Relaxed crystal structures

Ba4W3TeO16 (P-4), relaxed in r2SCAN:
{"group": "P-4", "cell": {"a": 5.659, "c": 12.656}, "sites": [["Te", "1a", 0, 0, 0], ["W", "1d", 0.5, 0.5, 0.5], ["W", "2g", 0, 0.5, 0.2496], ["Ba", "1b", 0, 0, 0.5], ["Ba", "1c", 0.5, 0.5, 0], ["Ba", "2g", 0, 0.5, 0.7494], ["O", "4h", 0.2329, 0.1325, 0.0798], ["O", "4h", 0.7301, 0.6249, 0.5786], ["O", "4h", 0.7703, 0.3725, 0.1715], ["O", "4h", 0.8741, 0.7285, 0.3287]]}

Li2Al2W3TeO16 (P2), relaxed in r2SCAN:
{"group": "P2", "cell": {"a": 9.09, "b": 5.55, "c": 4.858, "beta": 90.28}, "sites": [["Te", "1a", 0, 0.1846, 0], ["W", "1b", 0, 0.8198, 0.5], ["W", "1c", 0.5, 0.185, 0], ["W", "1d", 0.5, 0.817, 0.5], ["Al", "2e", 0.2507, 0.647, -0.0017], ["Li", "2e", 0.2484, 0.3235, 0.4917], ["O", "2e", 0.1191, 0.8936, 0.1771], ["O", "2e", 0.62, 0.8727, 0.1757], ["O", "2e", 0.1056, 0.1147, 0.6797], ["O", "2e", 0.602, 0.1038, 0.6816], ["O", "2e", 0.1322, 0.404, 0.1526], ["O", "2e", 0.6313, 0.3892, 0.1454], ["O", "2e", 0.1324, 0.637, 0.6745], ["O", "2e", 0.633, 0.6316, 0.6762]]}

Li2Sc2W3TeO16 (P2), relaxed in r2SCAN:
{"group": "P2", "cell": {"a": 9.569, "b": 5.729, "c": 4.964, "beta": 91.08}, "sites": [["Te", "1a", 0, 0.1795, 0], ["W", "1b", 0, 0.8324, 0.5], ["W", "1c", 0.5, 0.1826, 0], ["W", "1d", 0.5, 0.8243, 0.5], ["Sc", "2e", 0.2507, 0.6541, -0.0002], ["Li", "2e", 0.2481, 0.2987, 0.4884], ["O", "2e", 0.1096, 0.905, 0.1843], ["O", "2e", 0.6106, 0.8865, 0.1881], ["O", "2e", 0.104, 0.1133, 0.6887], ["O", "2e", 0.6013, 0.1006, 0.6931], ["O", "2e", 0.1282, 0.3888, 0.1492], ["O", "2e", 0.626, 0.377, 0.1473], ["O", "2e", 0.1267, 0.6413, 0.6455], ["O", "2e", 0.6257, 0.6303, 0.6523]]}

Li2Ga2W3TeO16 (P2), relaxed in r2SCAN:
{"group": "P2", "cell": {"a": 9.19, "b": 5.661, "c": 4.881, "beta": 90.99}, "sites": [["W", "1a", 0, 0.181, 0], ["Te", "1b", 0, 0.8206, 0.5], ["W", "1c", 0.5, 0.185, 0], ["W", "1d", 0.5, 0.8188, 0.5], ["Ga", "2e", 0.2489, 0.6577, -0.0087], ["Li", "2e", 0.2515, 0.3259, 0.4975], ["O", "2e", 0.1177, 0.8749, 0.1786], ["O", "2e", 0.6179, 0.8802, 0.182], ["O", "2e", 0.1035, 0.0878, 0.6851], ["O", "2e", 0.602, 0.1014, 0.687], ["O", "2e", 0.1324, 0.374, 0.1428], ["O", "2e", 0.631, 0.3836, 0.1474], ["O", "2e", 0.1288, 0.6082, 0.6655], ["O", "2e", 0.6285, 0.6284, 0.6718]]}

Li2In2W3TeO16 (P2), relaxed in r2SCAN:
{"group": "P2", "cell": {"a": 9.628, "b": 5.808, "c": 4.974, "beta": 91.65}, "sites": [["W", "1a", 0, 0.177, 0], ["Te", "1b", 0, 0.8304, 0.5], ["W", "1c", 0.5, 0.1835, 0], ["W", "1d", 0.5, 0.8283, 0.5], ["In", "2e", 0.2493, 0.6633, -0.0082], ["Li", "2e", 0.253, 0.3051, 0.4959], ["O", "2e", 0.1095, 0.8878, 0.1872], ["O", "2e", 0.6091, 0.8944, 0.1906], ["O", "2e", 0.1022, 0.0876, 0.6912], ["O", "2e", 0.6011, 0.1016, 0.6957], ["O", "2e", 0.1285, 0.3626, 0.1408], ["O", "2e", 0.6263, 0.3733, 0.1506], ["O", "2e", 0.1233, 0.6147, 0.6456], ["O", "2e", 0.6231, 0.6326, 0.6508]]}

LiGaWTeO8 (P2), relaxed in r2SCAN:
{"group": "P2", "cell": {"a": 4.591, "b": 5.673, "c": 4.888, "beta": 91.9}, "sites": [["W", "1a", 0, 0.181, 0], ["Te", "1b", 0, 0.8221, 0.5], ["Ga", "1c", 0.5, 0.6582, 0], ["Li", "1d", 0.5, 0.3402, 0.5], ["O", "2e", 0.2358, 0.8761, 0.1818], ["O", "2e", 0.2065, 0.0892, 0.688], ["O", "2e", 0.2663, 0.374, 0.1448], ["O", "2e", 0.2557, 0.6097, 0.6715]]}

Li2Al2W3TeO16 (P1), relaxed in r2SCAN:
{"group": "P1", "cell": {"a": 7.272, "b": 7.182, "c": 4.863, "alpha": 90.66, "beta": 90.61, "gamma": 102.04}, "sites": [["Te", "1a", 0.9069, 0.0795, 0.0137], ["W", "1a", 0.0937, 0.9063, 0.5182], ["W", "1a", 0.4063, 0.5944, -0.0062], ["W", "1a", 0.5954, 0.4112, 0.4945], ["Al", "1a", 0.92, 0.5629, 0.0129], ["Li", "1a", 0.0923, 0.3974, 0.498], ["Li", "1a", 0.4295, 0.0985, 0], ["Al", "1a", 0.581, 0.9254, 0.5078], ["O", "1a", 0.1474, 0.0598, 0.2065], ["O", "1a", 0.9429, 0.8211, 0.8434], ["O", "1a", 0.0555, 0.1527, 0.6992], ["O", "1a", 0.8157, 0.9423, 0.3386], ["O", "1a", 0.932, 0.3246, 0.1584], ["O", "1a", 0.6768, 0.052, 0.8329], ["O", "1a", 0.3282, 0.933, 0.6409], ["O", "1a", 0.0429, 0.6836, 0.3343], ["O", "1a", 0.6821, 0.555, 0.1728], ["O", "1a", 0.4418, 0.3508, 0.8017], ["O", "1a", 0.5531, 0.6839, 0.6713], ["O", "1a", 0.35, 0.4433, 0.3016], ["O", "1a", 0.454, 0.8163, 0.1821], ["O", "1a", 0.1707, 0.5751, 0.8676], ["O", "1a", 0.814, 0.456, 0.6832], ["O", "1a", 0.5683, 0.1728, 0.3655]]}

Li2Al2W3TeO16 (Cmm2), relaxed in r2SCAN:
{"group": "Cmm2", "cell": {"a": 6.424, "b": 6.513, "c": 11.793}, "sites": [["Te", "2a", 0, 0, 0.0101], ["Al", "2a", 0, 0, 0.2508], ["W", "2a", 0, 0, 0.5146], ["Al", "2a", 0, 0, 0.7509], ["Li", "2b", 0, 0.5, 0.1228], ["W", "2b", 0, 0.5, 0.362], ["Li", "2b", 0, 0.5, 0.6193], ["W", "2b", 0, 0.5, 0.8657], ["O", "4d", 0.2992, 0, 0.991], ["O", "4d", 0.2913, 0, 0.2609], ["O", "4d", 0.2916, 0, 0.4904], ["O", "4d", 0.2923, 0, 0.7625], ["O", "4e", 0, 0.1915, 0.1271], ["O", "4e", 0, 0.2, 0.3759], ["O", "4e", 0, 0.19, 0.628], ["O", "4e", 0, 0.1935, 0.8756]]}

Li2Al2W3TeO16 (P1), relaxed in r2SCAN:
{"group": "P1", "cell": {"a": 9.023, "b": 5.583, "c": 4.873, "alpha": 90.58, "beta": 90.57, "gamma": 91.44}, "sites": [["W", "1a", 0, 0.183, 0], ["Te", "1a", 0.0065, 0.8234, 0.5136], ["W", "1a", 0.4946, 0.1877, 0.0107], ["W", "1a", 0.5139, 0.8223, 0.4961], ["Al", "1a", 0.2538, 0.6645, 0.0001], ["Li", "1a", 0.2518, 0.3494, 0.5034], ["Li", "1a", 0.758, 0.6665, 0.0159], ["Al", "1a", 0.7511, 0.3519, 0.5058], ["O", "1a", 0.1179, 0.8816, 0.1813], ["O", "1a", 0.8904, 0.8836, 0.8255], ["O", "1a", 0.6175, 0.8918, 0.1903], ["O", "1a", 0.3929, 0.8908, 0.8334], ["O", "1a", 0.1159, 0.1026, 0.6895], ["O", "1a", 0.8923, 0.1021, 0.3294], ["O", "1a", 0.6161, 0.1219, 0.6732], ["O", "1a", 0.3912, 0.1198, 0.3174], ["O", "1a", 0.135, 0.3925, 0.1348], ["O", "1a", 0.868, 0.3598, 0.8268], ["O", "1a", 0.643, 0.3597, 0.1789], ["O", "1a", 0.3771, 0.4066, 0.8661], ["O", "1a", 0.1422, 0.6254, 0.6801], ["O", "1a", 0.8782, 0.5922, 0.3564], ["O", "1a", 0.6317, 0.6042, 0.6426], ["O", "1a", 0.3686, 0.6487, 0.325]]}
